Relaxed crystal structures

In2CrO3 (P63/mcm), relaxed in r2SCAN+U:
{"group": "P6_3/mcm", "cell": {"a": 5.955, "c": 5.576}, "sites": [["In", "4c", "1/3", "2/3", 0.25], ["Cr", "2b", 0, 0, 0], ["O", "6g", 0.248, 0, 0.25]]}

In2CrO3 (P-3), relaxed in r2SCAN+U:
{"group": "P-3", "cell": {"a": 5.264, "c": 6.996}, "sites": [["In", "2c", 0, 0, 0.2835], ["In", "2d", "1/3", "2/3", 0.4088], ["Cr", "2d", "1/3", "2/3", -0.0175], ["O", "6g", 0.3559, -0.0177, 0.1569]]}

In2CrO3 (Cm), relaxed in r2SCAN+U:
{"group": "Cm", "cell": {"a": 5.336, "b": 9.078, "c": 7.809, "beta": 112.01}, "sites": [["In", "2a", 0, 0, 0], ["Cr", "4b", -0.0243, 0.3319, -0.0242], ["In", "2a", 0.4617, 0, 0.6168], ["In", "4b", -0.1432, 0.1746, 0.3963], ["O", "4b", 0.2435, 0.185, 0.1287], ["O", "4b", 0.7185, 0.1654, 0.8357], ["O", "2a", 0.7087, 0, 0.1384], ["O", "2a", 0.2619, 0, 0.8348]]}

In2CrO3 (P-3), relaxed in r2SCAN+U:
{"group": "P-3", "cell": {"a": 5.233, "c": 43.196}, "sites": [["In", "2d", "1/3", "2/3", 0.0096], ["In", "2d", "1/3", "2/3", 0.0996], ["In", "2c", 0, 0, 0.1189], ["In", "2c", 0, 0, 0.2089], ["In", "2d", "2/3", "1/3", 0.2281], ["In", "2d", "2/3", "1/3", 0.3183], ["In", "2d", "1/3", "2/3", 0.3402], ["In", "2c", 0, 0, 0.396], ["In", "2d", "2/3", "1/3", 0.386], ["In", "2d", "1/3", "2/3", 0.4311], ["In", "2c", 0, 0, 0.4653], ["In", "2d", "2/3", "1/3", 0.4852], ["Cr", "2c", 0, 0, 0.051], ["Cr", "2d", "2/3", "1/3", 0.0583], ["Cr", "2d", "2/3", "1/3", 0.1603], ["Cr", "2d", "1/3", "2/3", 0.1675], ["Cr", "2d", "1/3", "2/3", 0.2702], ["Cr", "2c", 0, 0, 0.2765], ["O", "6g", 0.3574, 0.3113, 0.029], ["O", "6g", 0.3093, 0.0221, 0.0803], ["O", "6g", 0.0241, 0.6446, 0.1382], ["O", "6g", 0.9759, 0.3551, 0.1896], ["O", "6g", 0.6888, 0.977, 0.2475], ["O", "6g", 0.648, 0.6941, 0.2991]]}

In2CrO3 (C2/m), relaxed in r2SCAN+U:
{"group": "C2/m", "cell": {"a": 20.574, "b": 3.138, "c": 7.264, "beta": 89.61}, "sites": [["In", "4i", 0.9361, 0, 0.056], ["In", "4i", 0.3098, 0, 0.6204], ["Cr", "4i", 0.3088, 0, 0.0325], ["O", "4i", 0.2363, 0, 0.8519], ["O", "4i", 0.8506, 0, 0.8856], ["O", "4i", 0.3895, 0, 0.185]]}

In2CrO3 (P1), relaxed in r2SCAN+U:
{"group": "P1", "cell": {"a": 5.169, "b": 5.384, "c": 35.787, "alpha": 86.02, "beta": 89.38, "gamma": 89.96}, "sites": [["In", "1a", 0, 0, 0], ["In", "1a", 0.0014, 0.4188, 0.1137], ["In", "1a", 0.0142, 0.5449, 0.8813], ["In", "1a", 0.2774, 0.9184, 0.1141], ["In", "1a", 0.2904, 0.5006, 0.9987], ["In", "1a", 0.3098, 0.0434, 0.8841], ["In", "1a", 0.3344, 0.1715, 0.5923], ["In", "1a", 0.3486, 0.2686, 0.3808], ["In", "1a", 0.3659, 0.0912, 0.8035], ["In", "1a", 0.3738, 0.2508, 0.6986], ["In", "1a", 0.3821, 0.3429, 0.4868], ["In", "1a", 0.3859, 0.3728, 0.1699], ["In", "1a", 0.3976, 0.4407, 0.2745], ["In", "1a", 0.4972, 0.9816, 0.0413], ["In", "1a", 0.5126, 0.5266, 0.9246], ["In", "1a", 0.7865, 0.4815, 0.0411], ["In", "1a", 0.8059, 0.0264, 0.925], ["In", "1a", 0.8102, 0.5928, 0.8058], ["In", "1a", 0.8222, 0.7497, 0.6981], ["In", "1a", 0.8421, 0.8427, 0.4868], ["In", "1a", 0.8581, 0.9409, 0.2744], ["In", "1a", 0.8747, 0.6709, 0.5926], ["In", "1a", 0.8853, 0.8721, 0.1702], ["In", "1a", 0.8918, 0.7686, 0.3809], ["Cr", "1a", 0.3406, 0.6692, 0.7541], ["Cr", "1a", 0.3483, 0.7089, 0.6458], ["Cr", "1a", 0.3584, 0.7562, 0.5395], ["Cr", "1a", 0.3668, 0.8069, 0.4336], ["Cr", "1a", 0.3744, 0.8535, 0.3275], ["Cr", "1a", 0.3775, 0.9055, 0.2218], ["Cr", "1a", 0.8489, 0.173, 0.7537], ["Cr", "1a", 0.8545, 0.2088, 0.6458], ["Cr", "1a", 0.8581, 0.256, 0.5395], ["Cr", "1a", 0.8656, 0.3068, 0.4336], ["Cr", "1a", 0.8736, 0.3536, 0.3275], ["Cr", "1a", 0.8863, 0.4053, 0.2217], ["O", "1a", 0.0027, 0.3205, 0.2748], ["O", "1a", 0.0465, 0.914, 0.6308], ["O", "1a", 0.0472, 0.9433, 0.5532], ["O", "1a", 0.05, 0.8742, 0.774], ["O", "1a", 0.0601, 0.0101, 0.4193], ["O", "1a", 0.0647, 0.0423, 0.3417], ["O", "1a", 0.0687, 0.1038, 0.2086], ["O", "1a", 0.1362, 0.373, 0.7731], ["O", "1a", 0.1589, 0.4139, 0.6307], ["O", "1a", 0.167, 0.4436, 0.5531], ["O", "1a", 0.1745, 0.51, 0.4194], ["O", "1a", 0.1811, 0.5424, 0.3417], ["O", "1a", 0.1973, 0.6037, 0.2086], ["O", "1a", 0.2131, 0.626, 0.6987], ["O", "1a", 0.2373, 0.723, 0.4864], ["O", "1a", 0.2532, 0.8205, 0.2748], ["O", "1a", 0.4803, 0.792, 0.5925], ["O", "1a", 0.4941, 0.9777, 0.1684], ["O", "1a", 0.4968, 0.8894, 0.3804], ["O", "1a", 0.5389, 0.9792, 0.7395], ["O", "1a", 0.5465, 0.0033, 0.6607], ["O", "1a", 0.5511, 0.0668, 0.5254], ["O", "1a", 0.5558, 0.106, 0.4475], ["O", "1a", 0.5674, 0.2105, 0.2342], ["O", "1a", 0.5689, 0.1623, 0.3126], ["O", "1a", 0.6436, 0.4747, 0.7367], ["O", "1a", 0.6566, 0.5054, 0.6594], ["O", "1a", 0.6672, 0.5665, 0.5253], ["O", "1a", 0.6746, 0.6061, 0.4475], ["O", "1a", 0.6812, 0.6622, 0.3126], ["O", "1a", 0.6951, 0.7108, 0.2341], ["O", "1a", 0.7293, 0.2906, 0.5925], ["O", "1a", 0.7435, 0.3895, 0.3804], ["O", "1a", 0.7778, 0.4772, 0.1683], ["O", "1a", 0.9822, 0.1245, 0.6985], ["O", "1a", 0.9871, 0.2228, 0.4864]]}

In2CrO3 (P-3), relaxed in r2SCAN+U:
{"group": "P-3", "cell": {"a": 5.263, "c": 42.267}, "sites": [["In", "2d", "1/3", "2/3", 0.0099], ["In", "2d", "1/3", "2/3", 0.1011], ["In", "2c", 0, 0, 0.121], ["In", "2c", 0, 0, 0.2122], ["In", "2d", "2/3", "1/3", 0.232], ["In", "2d", "2/3", "1/3", 0.323], ["In", "2d", "1/3", "2/3", 0.3462], ["In", "2c", 0, 0, 0.4011], ["In", "2d", "2/3", "1/3", 0.392], ["In", "6g", 0.335, 0.0014, 0.4648], ["Cr", "2c", 0, 0, 0.0518], ["Cr", "2d", "2/3", "1/3", 0.0593], ["Cr", "2d", "2/3", "1/3", 0.1628], ["Cr", "2d", "1/3", "2/3", 0.1704], ["Cr", "2d", "1/3", "2/3", 0.2746], ["Cr", "2c", 0, 0, 0.2811], ["O", "6g", 0.358, 0.3119, 0.0294], ["O", "6g", 0.3086, 0.0214, 0.0816], ["O", "6g", 0.0247, 0.6452, 0.1405], ["O", "6g", 0.9752, 0.3544, 0.1926], ["O", "6g", 0.6894, 0.978, 0.2516], ["O", "6g", 0.6475, 0.6948, 0.304]]}

In2CrO3 (P-1), relaxed in r2SCAN+U:
{"group": "P-1", "cell": {"a": 5.239, "b": 5.24, "c": 44.111, "alpha": 90.59, "beta": 89.97, "gamma": 120.2}, "sites": [["In", "2i", 0.3338, 0.6673, 0.0094], ["In", "2i", 0.3386, 0.6782, 0.0975], ["In", "2i", 0.0063, 0.0127, 0.1164], ["In", "2i", 0.0111, 0.0237, 0.2046], ["In", "2i", 0.6788, 0.3581, 0.2233], ["In", "2i", 0.6835, 0.3694, 0.3105], ["In", "2i", 0.3492, 0.6972, 0.3343], ["In", "2i", 0.0029, 1.0155, 0.3822], ["In", "2i", 0.6548, 0.3337, 0.3753], ["In", "2i", -0.0644, 0.3068, 0.4392], ["In", "2i", 0.5907, 0.6293, 0.4369], ["In", "2i", 0.3395, 0.6723, 0.5016], ["Cr", "2i", 0.0026, 0.0057, 0.0499], ["Cr", "2i", 0.6699, 0.3397, 0.057], ["Cr", "2i", 0.675, 0.3512, 0.1569], ["Cr", "2i", 0.3423, 0.6852, 0.164], ["Cr", "2i", 0.3476, 0.6969, 0.2647], ["Cr", "2i", 0.0148, 0.0304, 0.2707], ["O", "2i", 0.3592, 0.3146, 0.0283], ["O", "2i", 0.6903, 0.0495, 0.0284], ["O", "2i", 0.9559, 0.6462, 0.0283], ["O", "2i", 0.3132, 0.0309, 0.0786], ["O", "2i", 0.982, 0.2959, 0.0786], ["O", "2i", 0.7166, 0.6993, 0.0786], ["O", "2i", 0.0317, 0.6599, 0.1353], ["O", "2i", 0.3629, 0.3951, 0.1353], ["O", "2i", 0.6282, 0.9916, 0.1353], ["O", "2i", 0.9856, 0.3759, 0.1856], ["O", "2i", 0.655, 0.6418, 0.1855], ["O", "2i", 0.3886, 0.0448, 0.1856], ["O", "2i", 0.7023, 1.0051, 0.2424], ["O", "2i", 0.0357, 0.7388, 0.2424], ["O", "2i", 0.3025, 0.339, 0.2424], ["O", "2i", 0.6634, 0.729, 0.2928], ["O", "2i", 0.3197, 0.9846, 0.2929], ["O", "2i", 0.0626, 0.3843, 0.2928]]}

In2O (P-3m1), relaxed in r2SCAN+U:
{"group": "P-3m1", "cell": {"a": 3.194, "c": 6.984}, "sites": [["In", "2d", "1/3", "2/3", 0.224], ["O", "1a", 0, 0, 0]]}

In2CrO3 (P21/c), relaxed in r2SCAN+U:
{"group": "P2_1/c", "cell": {"a": 26.269, "b": 5.226, "c": 5.398, "beta": 91.37}, "sites": [["Cr", "4e", 0.042, 0.0015, 0.6777], ["Cr", "4e", 0.0945, -0.0053, 0.2588], ["O", "4e", 0.026, 0.8421, 0.3371], ["O", "4e", 0.0693, 0.2969, 0.4674], ["O", "4e", 0.1101, 0.8439, 0.604], ["O", "4e", 0.1647, 0.399, 0.7566], ["In", "4e", 0.1824, 0.4713, 0.1387], ["In", "4e", 0.2854, 0.5106, 0.2269], ["O", "4e", 0.3229, 0.2503, 0.4797], ["O", "4e", 0.3283, 0.7499, 0.4801], ["In", "4e", 0.3658, 0.0092, 0.2347], ["In", "4e", 0.4716, 0.0731, 0.2469]]}

In2CrO3 (P21/c), relaxed in r2SCAN+U:
{"group": "P2_1/c", "cell": {"a": 38.312, "b": 5.221, "c": 5.424, "beta": 87.99}, "sites": [["Cr", "4e", 0.0286, -0.0015, 0.6677], ["Cr", "4e", 0.065, 1.0042, 0.2366], ["Cr", "4e", 0.1213, 0.5043, 0.0692], ["In", "4e", 0.1632, 0.4934, 0.6116], ["In", "4e", 0.2258, 0.9735, 0.4912], ["In", "4e", 0.2962, 0.0124, 0.5525], ["In", "4e", 0.3512, 0.5105, 0.5372], ["In", "4e", 0.4239, 0.5777, 0.5191], ["In", "4e", 0.4641, 0.4235, 0.0091], ["O", "4e", 0.0184, 0.8463, 0.3278], ["O", "4e", 0.0465, 0.2976, 0.4525], ["O", "4e", 0.0749, 0.8441, 0.5723], ["O", "4e", 0.1119, 0.3303, 0.7428], ["O", "4e", 0.1381, 0.7936, 0.8458], ["O", "4e", 0.1733, 0.3876, 0.0074], ["O", "4e", 0.216, 0.9034, 0.1125], ["O", "4e", 0.3216, 0.7504, 0.7945], ["O", "4e", 0.3259, 0.2499, 0.7932]]}

In2CrO3 (C2/m), relaxed in r2SCAN+U:
{"group": "C2/m", "cell": {"a": 11.349, "b": 4.049, "c": 6.418, "beta": 130.08}, "sites": [["Cr", "2a", 0, 0, 0], ["In", "4i", 0.4017, 0, 0.2192], ["O", "2b", 0, 0.5, 0], ["O", "4i", 0.1525, 0, 0.9449]]}

In2CrO3 (P-1), relaxed in r2SCAN+U:
{"group": "P-1", "cell": {"a": 5.312, "b": 5.721, "c": 23.317, "alpha": 93.49, "beta": 92.77, "gamma": 89.98}, "sites": [["In", "2i", 0.0287, 0.2873, 0.1492], ["In", "2i", 0.0543, 0.809, 0.2378], ["In", "2i", 0.0695, 0.7429, 0.9704], ["In", "2i", 0.2491, 0.3753, 0.4991], ["In", "2i", 0.2506, 0.8751, 0.5005], ["In", "2i", 0.4182, 0.2429, 0.9699], ["In", "2i", 0.4527, 0.6932, 0.772], ["In", "2i", 0.4635, 0.2125, 0.8502], ["Cr", "2i", 0.1027, 0.6619, 0.6423], ["Cr", "2i", 0.1121, 0.1617, 0.6389], ["Cr", "2i", 0.3925, 0.0862, 0.3593], ["Cr", "2i", 0.3939, 0.5968, 0.3595], ["O", "2i", 0.0583, 0.0647, 0.314], ["O", "2i", 0.0588, 0.5892, 0.314], ["O", "2i", 0.206, 0.4489, 0.8061], ["O", "2i", 0.206, 0.9543, 0.8062], ["O", "2i", 0.2264, 0.3522, 0.4025], ["O", "2i", 0.231, 0.8526, 0.4048], ["O", "2i", 0.2686, 0.4059, 0.5961], ["O", "2i", 0.269, 0.8952, 0.5963], ["O", "2i", 0.289, 0.0452, 0.1915], ["O", "2i", 0.289, 0.5504, 0.1914], ["O", "2i", 0.4436, 0.1691, 0.6837], ["O", "2i", 0.4435, 0.6694, 0.6841]]}

In2CrO3 (Pm), relaxed in r2SCAN+U:
{"group": "Pm", "cell": {"a": 5.381, "b": 5.792, "c": 33.255, "beta": 88.81}, "sites": [["In", "1a", 0.995, 0, 0.0464], ["In", "1b", 0.9969, 0.5, 0.0483], ["In", "2c", 0.4959, 0.2506, 0.0471], ["In", "1a", 0.1156, 0, 0.229], ["In", "1b", 0.6161, 0.5, 0.236], ["In", "1a", 0.609, 0, 0.2893], ["In", "1b", 0.1095, 0.5, 0.2896], ["In", "1a", 0.5985, 0, 0.3729], ["In", "1b", 0.0984, 0.5, 0.3731], ["In", "1a", 0.0908, 0, 0.4318], ["In", "1b", 0.591, 0.5, 0.4315], ["In", "1a", 0.0804, 0, 0.5153], ["In", "1b", 0.5799, 0.5, 0.515], ["In", "1a", 0.5744, 0, 0.5757], ["In", "1b", 0.0736, 0.5, 0.5684], ["In", "1a", 0.69, 0, 0.7582], ["In", "1b", 0.6886, 0.5, 0.7572], ["In", "2c", 0.1894, 0.2504, 0.7579], ["In", "1a", 0.0076, 0, 0.954], ["In", "1b", 0.0078, 0.5, 0.9538], ["In", "2c", 0.5077, 0.2501, 0.9539], ["Cr", "1a", 0.3181, 0, 0.1429], ["Cr", "1b", 0.3079, 0.5, 0.1456], ["Cr", "2c", 0.8121, 0.2445, 0.1444], ["Cr", "1a", 0.3664, 0, 0.6609], ["Cr", "1b", 0.3774, 0.5, 0.6585], ["Cr", "2c", 0.8729, 0.2445, 0.6596], ["Cr", "1a", 0.3485, 0, 0.8572], ["Cr", "1b", 0.349, 0.5, 0.8571], ["Cr", "2c", 0.8486, 0.2502, 0.8571], ["O", "1a", 0.9865, 0, 0.1127], ["O", "1b", 0.9919, 0.5, 0.1148], ["O", "2c", 0.487, 0.256, 0.1135], ["O", "1a", 0.6356, 0, 0.1736], ["O", "1b", 0.6355, 0.5, 0.1743], ["O", "2c", 0.1342, 0.2364, 0.1754], ["O", "2c", 0.8652, 0.2474, 0.2598], ["O", "2c", 0.3611, 0.2475, 0.2599], ["O", "2c", 0.8447, 0.25, 0.402], ["O", "2c", 0.3447, 0.25, 0.402], ["O", "2c", 0.8242, 0.2476, 0.544], ["O", "2c", 0.3283, 0.2477, 0.5439], ["O", "1a", 0.0482, 0, 0.6298], ["O", "1b", 0.0498, 0.5, 0.6295], ["O", "2c", 0.551, 0.2368, 0.6281], ["O", "1a", 0.6978, 0, 0.6908], ["O", "1b", 0.6933, 0.5, 0.689], ["O", "2c", 0.198, 0.2556, 0.6901], ["O", "1a", 0.6796, 0, 0.8274], ["O", "1b", 0.6797, 0.5, 0.8274], ["O", "2c", 0.1797, 0.2499, 0.8274], ["O", "1a", 0.0167, 0, 0.8883], ["O", "1b", 0.0169, 0.5, 0.8881], ["O", "2c", 0.5168, 0.2501, 0.8882]]}
